Relaxed structures from a DFT study of PF adsorbed on Rh(111)

They can include metastable forms and reference structures, such as a clean host or a free molecule. Learned potentials proposed many of the starting structures, and made any amorphous part.

A slab (FPRh64), relaxed in rev-vdW-DF2 with the first 32 atoms held:
66
Lattice="10.7803 0 0 -5.3901 9.336 0 0 0 22.5" pbc="T T F"
Rh 0 1.556 6
Rh 2.695 1.556 6
Rh 5.39 1.556 6
Rh 8.085 1.556 6
Rh -1.347 3.89 6
Rh 1.347 3.89 6
Rh 4.043 3.89 6
Rh 6.738 3.89 6
Rh -2.695 6.224 6
Rh 0 6.224 6
Rh 2.695 6.224 6
Rh 5.39 6.224 6
Rh -4.043 8.558 6
Rh -1.348 8.558 6
Rh 1.348 8.558 6
Rh 4.043 8.558 6
Rh 1.347 0.778 8.2
Rh 4.043 0.778 8.2
Rh 6.738 0.778 8.2
Rh 9.433 0.778 8.2
Rh 0 3.112 8.2
Rh 2.695 3.112 8.2
Rh 5.39 3.112 8.2
Rh 8.085 3.112 8.2
Rh -1.347 5.446 8.2
Rh 1.347 5.446 8.2
Rh 4.043 5.446 8.2
Rh 6.738 5.446 8.2
Rh -2.695 7.78 8.2
Rh 0 7.78 8.2
Rh 2.695 7.78 8.2
Rh 5.39 7.78 8.2
Rh 2.688 0.004 10.364
Rh 5.387 0.004 10.365
Rh 8.09 0.011 10.375
Rh 10.77 0.011 10.37
Rh 1.333 2.338 10.37
Rh 4.037 2.336 10.369
Rh 6.744 2.338 10.371
Rh 9.426 2.338 10.37
Rh -0.007 4.658 10.375
Rh 2.682 4.668 10.366
Rh 5.394 4.666 10.365
Rh 8.085 4.66 10.371
Rh -1.352 7.002 10.365
Rh 1.34 7.006 10.366
Rh 4.037 7.013 10.366
Rh 6.733 7.005 10.369
Rh 2.705 1.561 12.538
Rh 5.364 1.558 12.537
Rh 1.37 3.911 12.532
Rh 4.031 3.896 12.53
Rh 6.691 3.917 12.531
Rh -2.709 6.246 12.537
Rh -0.003 6.243 12.536
Rh 2.689 6.227 12.528
Rh 5.379 6.231 12.53
Rh -4.042 8.547 12.538
Rh 4.035 8.528 12.532
Rh -1.354 8.562 12.528
Rh 1.33 8.551 12.536
Rh 0.076 1.512 12.616
Rh 7.997 1.518 12.616
Rh -1.359 3.985 12.616
P 9.428 2.336 14.077
F 9.429 2.335 15.672

A slab (FPRh64), relaxed in rev-vdW-DF2 with the first 32 atoms held:
66
Lattice="10.7803 0 0 -5.3901 9.336 0 0 0 22.5" pbc="T T F"
Rh 0 1.556 6
Rh 2.695 1.556 6
Rh 5.39 1.556 6
Rh 8.085 1.556 6
Rh -1.347 3.89 6
Rh 1.347 3.89 6
Rh 4.043 3.89 6
Rh 6.738 3.89 6
Rh -2.695 6.224 6
Rh 0 6.224 6
Rh 2.695 6.224 6
Rh 5.39 6.224 6
Rh -4.043 8.558 6
Rh -1.348 8.558 6
Rh 1.348 8.558 6
Rh 4.043 8.558 6
Rh 1.347 0.778 8.2
Rh 4.043 0.778 8.2
Rh 6.738 0.778 8.2
Rh 9.433 0.778 8.2
Rh 0 3.112 8.2
Rh 2.695 3.112 8.2
Rh 5.39 3.112 8.2
Rh 8.085 3.112 8.2
Rh -1.347 5.446 8.2
Rh 1.347 5.446 8.2
Rh 4.043 5.446 8.2
Rh 6.738 5.446 8.2
Rh -2.695 7.78 8.2
Rh 0 7.78 8.2
Rh 2.695 7.78 8.2
Rh 5.39 7.78 8.2
Rh -0.005 0.007 10.366
Rh 2.685 0.008 10.367
Rh 5.384 0.004 10.36
Rh 8.084 0.009 10.368
Rh -1.345 2.341 10.376
Rh 1.337 2.34 10.374
Rh 4.031 2.339 10.367
Rh 6.74 2.337 10.365
Rh -0.006 4.662 10.376
Rh 2.687 4.669 10.366
Rh 5.386 4.672 10.367
Rh 8.082 4.67 10.362
Rh -1.349 6.999 10.366
Rh 1.339 6.998 10.368
Rh 4.038 7.005 10.365
Rh 6.732 7.004 10.367
Rh 2.723 1.54 12.543
Rh 8.042 1.544 12.541
Rh 5.384 1.561 12.526
Rh 4.042 3.897 12.531
Rh 6.719 3.895 12.53
Rh -2.709 6.237 12.53
Rh 2.69 6.233 12.528
Rh 5.38 6.23 12.53
Rh -0.011 6.268 12.541
Rh -4.049 8.556 12.531
Rh -1.355 8.561 12.526
Rh 1.341 8.562 12.527
Rh 4.032 8.558 12.528
Rh -0.002 1.49 12.639
Rh -1.426 3.935 12.645
Rh 1.404 3.925 12.638
P -0.013 3.121 14.124
F -0.017 3.125 15.718
